Relaxed structures from a DFT study of MeOH adsorbed on fluorinated β-Ga2O3(010), with 2.9 terminal F and 8.7 bridging F per nm²

They can include metastable forms and reference structures, such as a clean host or a free molecule. Learned potentials proposed many of the starting structures, and made any amorphous part.

A slab (CF32Ga48H4O57), relaxed in r2SCAN+rVV10 with the first 48 atoms held:
142
Lattice="11.595 0 0 -2.9132 11.8541 0 0 0 27" pbc="T T F"
F 0.421 1.846 5.002
F 6.207 1.847 5.006
F 2.45 10.017 5.001
F 8.243 10.016 5
F 1.438 5.93 5.186
F 7.235 5.929 5.186
F 4.337 5.929 5.371
F 10.134 5.93 5.371
Ga 0.072 5.023 6.224
Ga 5.868 5.022 6.224
Ga 2.802 6.839 6.224
Ga 8.6 6.838 6.224
F 1.545 0.019 6.572
F 7.342 0.02 6.572
Ga 1.179 1.976 6.566
Ga 6.975 1.976 6.567
O 1.456 3.825 6.609
F 4.438 3.794 6.647
O 7.253 3.825 6.608
F 10.237 3.793 6.646
O 1.418 8.035 6.608
O 7.216 8.034 6.609
F -1.565 8.067 6.646
F 4.232 8.066 6.645
Ga 1.692 9.885 6.566
Ga 7.489 9.884 6.566
F 1.327 11.842 6.574
F 7.125 11.844 6.573
O 0.003 5.939 7.832
O 2.871 5.923 7.832
O 5.801 5.938 7.832
O 8.669 5.922 7.832
O 2.711 2.022 7.922
O 8.508 2.022 7.923
Ga 2.882 4.02 7.894
Ga 8.68 4.019 7.893
Ga -0.009 7.841 7.893
Ga 5.79 7.84 7.894
O 0.161 9.838 7.921
O 5.959 9.839 7.92
Ga 4.268 1.071 8.055
Ga 10.066 1.071 8.054
O 0.104 1.823 8.086
O 5.9 1.823 8.087
O 2.77 10.037 8.085
O 8.567 10.038 8.085
Ga -1.396 10.79 8.053
Ga 4.402 10.79 8.053
Ga -0.034 4.848 9.319
Ga 5.766 4.846 9.317
Ga 2.905 7.015 9.318
Ga 8.712 7.012 9.321
O 4.16 3.969 9.373
O 9.957 3.968 9.374
O -1.282 7.899 9.374
O 4.513 7.891 9.374
O 1.54 3.848 9.469
O 7.335 3.844 9.469
O 1.339 8.023 9.471
O 7.134 8.007 9.466
O 4.265 0.078 9.613
O 10.066 0.057 9.586
Ga 1.345 1.857 9.563
Ga 7.132 1.853 9.564
Ga 1.529 10.02 9.568
Ga 7.329 10 9.558
O -1.394 11.801 9.584
O 4.412 11.797 9.585
O 0.062 5.884 10.85
Ga 2.988 4.076 10.883
Ga 8.781 4.07 10.889
O 5.862 5.862 10.861
O 2.811 5.992 10.86
O 8.608 5.984 10.857
Ga -0.104 7.802 10.893
Ga 5.69 7.775 10.886
O 2.793 2.086 10.997
O 8.591 2.082 10.979
O 0.086 9.792 10.99
O 5.883 9.765 10.981
Ga 10.163 1.079 11.126
O 0.171 1.965 11.079
O 5.969 1.951 11.085
O 2.689 9.929 11.093
O 8.503 9.883 11.074
Ga -1.494 10.777 11.123
Ga 4.313 10.773 11.123
Ga 4.362 1.07 11.197
O 4.214 4.121 12.383
O 10.019 4.118 12.373
Ga 5.859 4.847 12.389
Ga 0.044 4.885 12.383
Ga 2.811 7.024 12.381
Ga 8.617 6.989 12.392
O -1.348 7.739 12.366
O 4.46 7.732 12.366
O 1.597 3.931 12.506
O 7.422 3.91 12.521
O 7.058 7.933 12.527
O 1.251 7.955 12.519
O 1.45 0.007 12.612
Ga 1.446 1.907 12.561
Ga 7.252 1.893 12.556
Ga 7.228 9.938 12.552
Ga 1.432 9.987 12.595
O 4.378 11.846 12.613
O 7.22 11.839 12.611
O 4.332 0.041 12.743
F -0.112 2.147 13.807
F 5.749 2.143 13.784
O 8.681 2.1 13.836
Ga 3.063 3.99 13.84
O -0.003 9.743 13.843
F 3.002 9.663 13.768
F 8.779 9.703 13.806
O 2.838 2.144 13.859
Ga 8.931 3.952 13.879
F 0.09 5.936 13.884
F 2.778 5.939 13.87
F 5.885 5.912 13.886
F 8.585 5.919 13.879
Ga -0.267 7.902 13.88
Ga 5.542 7.882 13.879
O 5.822 9.728 13.852
Ga 10.062 0.9 14.219
Ga -1.399 10.938 14.215
Ga 4.442 10.916 14.216
Ga 4.252 0.98 14.401
F 3.013 11.747 15.097
F 8.647 11.849 15.072
F -0.141 11.831 15.28
F 5.821 11.845 15.266
F 9.546 4.089 15.507
F 3.661 4.173 15.518
F 4.822 7.731 15.463
F -0.997 7.752 15.459
H 4.078 2.776 16.019
O 4.458 1.861 16.134
H 6.516 2.267 16.219
C 5.698 1.983 16.88
H 5.902 1.02 17.334
H 5.542 2.74 17.646

A slab (CF32Ga48H4O57), relaxed in r2SCAN+rVV10 with the first 48 atoms held:
142
Lattice="11.595 0 0 -2.9132 11.8541 0 0 0 27" pbc="T T F"
F 0.421 1.846 5.002
F 6.207 1.847 5.006
F 2.45 10.017 5.001
F 8.243 10.016 5
F 1.438 5.93 5.186
F 7.235 5.929 5.186
F 4.337 5.929 5.371
F 10.134 5.93 5.371
Ga 0.072 5.023 6.224
Ga 5.868 5.022 6.224
Ga 2.802 6.839 6.224
Ga 8.6 6.838 6.224
F 1.545 0.019 6.572
F 7.342 0.02 6.572
Ga 1.179 1.976 6.566
Ga 6.975 1.976 6.567
O 1.456 3.825 6.609
F 4.438 3.794 6.647
O 7.253 3.825 6.608
F 10.237 3.793 6.646
O 1.418 8.035 6.608
O 7.216 8.034 6.609
F -1.565 8.067 6.646
F 4.232 8.066 6.645
Ga 1.692 9.885 6.566
Ga 7.489 9.884 6.566
F 1.327 11.842 6.574
F 7.125 11.844 6.573
O 0.003 5.939 7.832
O 2.871 5.923 7.832
O 5.801 5.938 7.832
O 8.669 5.922 7.832
O 2.711 2.022 7.922
O 8.508 2.022 7.923
Ga 2.882 4.02 7.894
Ga 8.68 4.019 7.893
Ga -0.009 7.841 7.893
Ga 5.79 7.84 7.894
O 0.161 9.838 7.921
O 5.959 9.839 7.92
Ga 4.268 1.071 8.055
Ga 10.066 1.071 8.054
O 0.104 1.823 8.086
O 5.9 1.823 8.087
O 2.77 10.037 8.085
O 8.567 10.038 8.085
Ga -1.396 10.79 8.053
Ga 4.402 10.79 8.053
Ga -0.031 4.846 9.318
Ga 5.757 4.848 9.321
Ga 2.908 7.013 9.319
Ga 8.703 7.015 9.317
O 4.156 3.961 9.374
O 9.956 3.969 9.374
O -1.286 7.891 9.372
O 4.513 7.892 9.374
O 1.535 3.838 9.472
O 7.335 3.854 9.467
O 1.333 8.013 9.469
O 7.133 8.017 9.468
O 4.267 0.059 9.585
O 10.056 0.064 9.585
Ga 1.345 1.84 9.567
Ga 7.14 1.861 9.558
Ga 1.529 10.004 9.563
Ga 7.337 10.008 9.563
O -1.392 11.781 9.612
O 4.403 11.803 9.585
O 2.812 5.977 10.85
Ga 2.978 4.059 10.893
Ga 8.778 4.086 10.886
O 0.063 5.869 10.86
O 5.86 5.876 10.857
O 8.607 5.999 10.861
Ga -0.114 7.784 10.882
Ga 5.687 7.79 10.89
O 2.788 2.068 10.99
O 8.586 2.096 10.981
O 0.081 9.775 10.997
O 5.877 9.779 10.978
Ga 4.368 1.083 11.124
Ga 10.155 1.088 11.123
O 0.185 1.931 11.092
O 5.966 1.977 11.074
O 2.703 9.895 11.079
O 8.5 9.909 11.083
Ga 4.306 10.781 11.126
Ga -1.488 10.79 11.195
O 4.221 4.121 12.367
O 10.009 4.128 12.366
Ga 0.062 4.837 12.381
Ga 5.851 4.871 12.392
Ga 2.83 6.975 12.383
Ga 8.61 7.014 12.39
O -1.34 7.739 12.383
O 4.45 7.743 12.373
O 1.623 3.905 12.519
O 7.411 3.927 12.527
O 1.278 7.929 12.507
O 7.046 7.95 12.52
O 4.337 -0.001 12.613
O 7.248 0.022 12.611
O 10.09 0.015 12.612
Ga 1.442 1.874 12.594
Ga 7.241 1.923 12.552
Ga 1.428 9.953 12.561
Ga 7.216 9.968 12.555
O -1.459 11.819 12.742
O 2.877 2.116 13.843
F -0.129 2.197 13.767
F 5.689 2.157 13.806
Ga -0.189 7.87 13.84
F 2.986 9.713 13.807
F 8.72 9.717 13.779
O 5.788 9.76 13.836
O 8.647 2.132 13.852
Ga 3.141 3.958 13.88
Ga 8.926 3.979 13.879
F 0.096 5.921 13.87
F 2.784 5.924 13.884
F 5.883 5.941 13.879
F 8.584 5.949 13.886
Ga 5.538 7.909 13.879
O 0.035 9.717 13.858
Ga 4.272 0.922 14.215
Ga 10.026 0.944 14.216
Ga 4.406 10.96 14.219
Ga -1.379 10.88 14.399
F 5.821 0.011 15.072
F 11.455 0.112 15.097
F 3.012 0.028 15.279
F 8.648 0.015 15.266
F 3.871 4.108 15.459
F 9.646 4.13 15.463
F -0.782 7.687 15.519
F 4.924 7.772 15.508
H -1.203 9.087 16.015
O -1.594 9.998 16.129
H 7.941 9.595 16.172
C 8.749 9.853 16.854
H 8.543 10.8 17.34
H 8.893 9.068 17.593

A slab (CF32Ga48H4O57), relaxed in r2SCAN+rVV10 with the first 48 atoms held:
142
Lattice="11.595 0 0 -2.9132 11.8541 0 0 0 27" pbc="T T F"
F 0.421 1.846 5.002
F 6.207 1.847 5.006
F 2.45 10.017 5.001
F 8.243 10.016 5
F 1.438 5.93 5.186
F 7.235 5.929 5.186
F 4.337 5.929 5.371
F 10.134 5.93 5.371
Ga 0.072 5.023 6.224
Ga 5.868 5.022 6.224
Ga 2.802 6.839 6.224
Ga 8.6 6.838 6.224
F 1.545 0.019 6.572
F 7.342 0.02 6.572
Ga 1.179 1.976 6.566
Ga 6.975 1.976 6.567
O 1.456 3.825 6.609
F 4.438 3.794 6.647
O 7.253 3.825 6.608
F 10.237 3.793 6.646
O 1.418 8.035 6.608
O 7.216 8.034 6.609
F -1.565 8.067 6.646
F 4.232 8.066 6.645
Ga 1.692 9.885 6.566
Ga 7.489 9.884 6.566
F 1.327 11.842 6.574
F 7.125 11.844 6.573
O 0.003 5.939 7.832
O 2.871 5.923 7.832
O 5.801 5.938 7.832
O 8.669 5.922 7.832
O 2.711 2.022 7.922
O 8.508 2.022 7.923
Ga 2.882 4.02 7.894
Ga 8.68 4.019 7.893
Ga -0.009 7.841 7.893
Ga 5.79 7.84 7.894
O 0.161 9.838 7.921
O 5.959 9.839 7.92
Ga 4.268 1.071 8.055
Ga 10.066 1.071 8.054
O 0.104 1.823 8.086
O 5.9 1.823 8.087
O 2.77 10.037 8.085
O 8.567 10.038 8.085
Ga -1.396 10.79 8.053
Ga 4.402 10.79 8.053
Ga -0.031 4.846 9.319
Ga 5.758 4.849 9.322
Ga 2.908 7.013 9.319
Ga 8.703 7.014 9.318
O 4.156 3.962 9.375
O 9.956 3.97 9.374
O -1.286 7.891 9.372
O 4.513 7.892 9.373
O 1.535 3.838 9.472
O 7.336 3.854 9.467
O 1.334 8.013 9.468
O 7.134 8.018 9.469
O 4.267 0.059 9.585
O 10.056 0.064 9.586
Ga 1.344 1.841 9.568
Ga 7.14 1.861 9.558
Ga 1.529 10.004 9.561
Ga 7.337 10.009 9.565
O -1.391 11.783 9.611
O 4.403 11.804 9.585
O 2.811 5.976 10.85
Ga 2.98 4.06 10.893
Ga 8.779 4.086 10.887
O 0.063 5.869 10.86
O 5.861 5.876 10.858
O 8.606 5.998 10.862
Ga -0.114 7.784 10.881
Ga 5.688 7.791 10.889
O 2.788 2.071 10.991
O 8.586 2.095 10.983
O 0.08 9.775 10.994
O 5.878 9.78 10.978
Ga 4.368 1.085 11.121
Ga 10.155 1.085 11.128
O 0.184 1.93 11.093
O 5.966 1.978 11.074
O 2.704 9.896 11.076
O 8.499 9.911 11.085
Ga 4.307 10.781 11.126
Ga -1.489 10.791 11.192
O 4.222 4.124 12.37
O 10.011 4.128 12.367
Ga 0.062 4.842 12.384
Ga 5.853 4.874 12.396
Ga 2.828 6.976 12.383
Ga 8.608 7.014 12.391
O -1.343 7.74 12.378
O 4.448 7.744 12.366
O 1.621 3.907 12.522
O 7.411 3.927 12.529
O 1.275 7.928 12.505
O 7.046 7.951 12.522
O 4.334 -0.001 12.609
O 7.244 0.021 12.612
O 10.09 0.012 12.618
Ga 1.438 1.876 12.595
Ga 7.243 1.923 12.552
Ga 1.429 9.951 12.555
Ga 7.219 9.965 12.562
O -1.46 11.821 12.739
O 2.876 2.117 13.843
F -0.127 2.192 13.769
F 5.691 2.159 13.807
Ga -0.199 7.875 13.839
F 2.982 9.714 13.805
F 8.737 9.715 13.779
O 5.786 9.759 13.836
O 8.65 2.132 13.852
Ga 3.138 3.96 13.881
Ga 8.93 3.977 13.88
F 0.094 5.928 13.875
F 2.78 5.923 13.883
F 5.884 5.948 13.883
F 8.585 5.945 13.885
Ga 5.526 7.913 13.88
O 0.041 9.719 13.853
Ga 4.272 0.924 14.208
Ga 10.022 0.936 14.226
Ga 4.402 10.957 14.219
Ga -1.385 10.872 14.385
F 5.801 0.009 15.073
F 11.437 0.113 15.117
F 3.004 0.033 15.281
F 8.621 0.02 15.267
F 3.85 4.104 15.469
F 9.653 4.126 15.464
F -0.85 7.699 15.499
F 4.817 7.771 15.47
H -1.344 9.067 16.04
O -1.665 10.008 16.11
C -1.32 10.593 17.385
H -1.729 11.598 17.395
H -0.239 10.624 17.511
H -1.786 9.992 18.163
